Relaxed surfaces of Mn4Si3Ge (R3)

Miller indices refer to the conventional cell with roughly a = 6.5 Å, c = 7.9 Å. A slab's termination, or an adsorbate's site, needn't be the most stable one. Unless it was free, the lattice is the bulk crystal's, which may come from another functional.

A (10-11) slab (3 Ge, 12 Mn and 9 Si atoms, net moment 28.2 μB), relaxed in r2SCAN with the first 8 atoms held:
24
Lattice="4.605 0 0 0.0341 4.6049 0 0 0 26.8016" pbc="T T F"
Mn 1.681 2.912 11.745
Ge 3.919 3.89 11.813
Si 1.582 0.722 12.701
Mn 3.964 1.652 12.792
Mn 2.924 3.942 14.044
Si 0.734 2.985 14.12
Si 2.99 1.56 14.975
Mn 0.627 0.622 15.057
Ge 4.141 3.955 7.005
Mn 1.854 2.986 7.19
Si 1.614 0.754 8.077
Mn 4.003 1.674 8.129
Mn 3.011 3.963 9.419
Si 0.768 3.037 9.514
Si 3.009 1.6 10.324
Mn 0.66 0.663 10.45
Mn 1.646 2.886 16.369
Ge 3.899 3.862 16.462
Si 1.556 0.684 17.292
Mn 3.91 1.615 17.369
Mn 2.902 3.899 18.723
Si 0.701 2.946 18.83
Mn 0.432 0.616 19.604
Si 2.743 1.561 19.567

A (01-12) slab (4 Ge, 16 Mn and 12 Si atoms, net moment 38.4 μB), relaxed in r2SCAN with the first 11 atoms held:
32
Lattice="4.605 0 0 0 6.4883 0 0 0 26.958" pbc="T T F"
Mn 1.681 2.507 11.054
Mn 0.661 0 11.744
Mn 2.924 4.864 11.943
Mn 3.964 2.362 12.686
Si 0.734 4.244 12.676
Si 1.582 1.643 13.282
Ge 3.885 0 13.676
Si 2.99 3.846 14.289
Mn 1.647 5.751 14.322
Mn 0.627 3.244 15.012
Mn 2.89 1.62 15.211
Ge 3.962 6.003 6.915
Si 3.01 3.802 7.728
Mn 1.659 5.789 7.8
Mn 0.688 3.298 8.429
Mn 3.049 1.533 8.576
Si 0.8 1.017 9.325
Mn 3.977 5.597 9.451
Si 1.609 4.885 10.034
Ge 3.926 3.241 10.408
Si 3.02 0.605 11.025
Si 0.696 0.988 15.94
Mn 3.91 5.625 15.956
Si 1.546 4.901 16.551
Ge 3.829 3.273 16.933
Mn 1.573 2.543 17.509
Si 2.959 0.575 17.658
Mn 0.617 0.06 18.378
Mn 2.822 4.81 18.565
Mn 3.828 2.279 19.205
Si 0.567 4.289 19.278
Si 1.525 2.112 19.893

A (11-20) slab (4 Ge, 16 Mn and 12 Si atoms, net moment 38.7 μB), relaxed in r2SCAN with the first 12 atoms held:
32
Lattice="4.605 0 0 -0.0681 6.5362 0 0 0 26.859" pbc="T T F"
Mn 1.647 1.653 11.724
Mn 3.93 3.285 11.868
Si 1.548 3.881 12.587
Mn 2.856 5.81 12.61
Si 0.734 0.007 13.231
Si 2.99 1.62 13.628
Mn 0.627 2.343 14.23
Ge 3.851 4.276 14.23
Mn 1.613 4.921 14.968
Mn 3.964 0.017 15.113
Si 1.582 0.613 15.832
Mn 2.89 2.542 15.854
Si 2.957 2.041 7.062
Ge 3.89 4.346 7.445
Mn 0.666 2.313 7.791
Mn 1.639 4.853 8.417
Mn 3.909 0.052 8.518
Si 1.573 0.589 9.259
Mn 2.948 2.588 9.423
Si 0.718 3.311 10.012
Si 2.972 4.897 10.377
Ge 3.885 0.996 10.985
Mn 0.617 5.628 10.986
Si 0.681 3.264 16.464
Si 2.964 4.874 16.847
Mn 0.617 5.588 17.396
Ge 3.828 1.036 17.626
Mn 1.558 1.538 18.3
Mn 3.962 3.382 18.431
Si 1.634 3.77 19.117
Mn 2.876 5.789 19.097
Si 0.57 5.819 19.823

A (11-23) slab (5 Ge, 20 Mn and 15 Si atoms, net moment 51.1 μB), relaxed in r2SCAN with the first 11 atoms held:
40
Lattice="4.605 0 0 0.0341 10.2665 0 0 0 23.2042" pbc="T T F"
Mn 1.681 9.041 9.843
Si 0.734 4.021 9.868
Si 2.99 3.13 11.271
Mn 3.964 8.384 11.344
Mn 2.89 0.727 11.436
Ge 3.885 5.83 11.531
Si 1.582 7.513 11.68
Mn 0.627 2.329 11.765
Mn 1.647 4.925 11.908
Si 0.734 10.172 11.933
Si 2.99 9.281 13.336
Ge 3.932 3.427 6.963
Si 2.952 1.098 7.148
Mn 4.042 6.17 7.183
Mn 2.961 8.919 7.251
Si 1.713 5.723 7.493
Mn 0.654 0.351 7.606
Si 0.698 8.147 7.745
Mn 1.631 3.027 7.784
Mn 3.961 2.233 9.245
Si 3.01 7.208 9.211
Mn 2.977 4.784 9.345
Ge 3.936 9.955 9.48
Si 1.598 1.38 9.606
Mn 0.656 6.459 9.689
Mn 3.952 4.293 13.424
Ge 3.852 1.726 13.625
Mn 2.958 6.885 13.563
Si 1.583 3.38 13.72
Mn 0.625 8.514 13.848
Mn 1.584 0.818 13.991
Si 0.727 6.11 14.053
Si 2.877 5.101 15.432
Mn 3.688 10.239 15.464
Mn 2.818 2.69 15.641
Mn 0.554 4.281 15.917
Mn 1.878 7.171 16.041
Si 1.348 9.667 16
Si 0.552 1.81 16.093
Ge 4.178 7.666 16.123

A (3-1-21) slab (5 Ge, 20 Mn and 15 Si atoms, net moment 50.5 μB), relaxed in r2SCAN with the first 11 atoms held:
40
Lattice="4.605 0 0 0.1022 10.327 0 0 0 23.1107" pbc="T T F"
Ge 3.953 7.287 9.811
Si 1.65 8.177 11.247
Mn 0.661 2.916 11.257
Mn 1.647 0.237 11.367
Si 0.768 5.448 11.472
Si 3.024 3.792 11.601
Mn 4.032 8.969 11.742
Mn 2.958 6.339 11.831
Ge 3.885 1.082 11.864
Si 1.582 1.972 13.3
Mn 0.695 7.038 13.31
Ge 3.746 3.327 7.131
Si 1.558 0.043 7.18
Mn 0.91 5.143 7.181
Si 0.619 7.575 7.295
Mn 1.496 2.439 7.352
Si 3.22 5.876 7.513
Mn 3.895 0.795 7.597
Mn 2.884 8.4 7.662
Mn 0.704 9.128 9.17
Si 1.686 4.094 9.252
Mn 1.712 6.477 9.319
Si 0.708 1.304 9.441
Si 3.056 9.994 9.523
Mn 4.036 4.819 9.646
Mn 2.974 2.225 9.735
Mn 1.696 4.373 13.412
Si 3.044 7.93 13.648
Si 0.757 9.561 13.55
Mn 3.948 2.736 13.803
Mn 2.883 0.106 13.926
Ge 3.948 5.173 13.906
Mn 0.512 0.873 15.363
Si 1.643 6.061 15.413
Mn 1.669 8.483 15.501
Si 0.766 3.478 15.613
Si 2.813 1.682 15.75
Mn 3.966 6.88 15.873
Mn 3.021 4.125 15.961
Ge 3.917 9.345 16.209
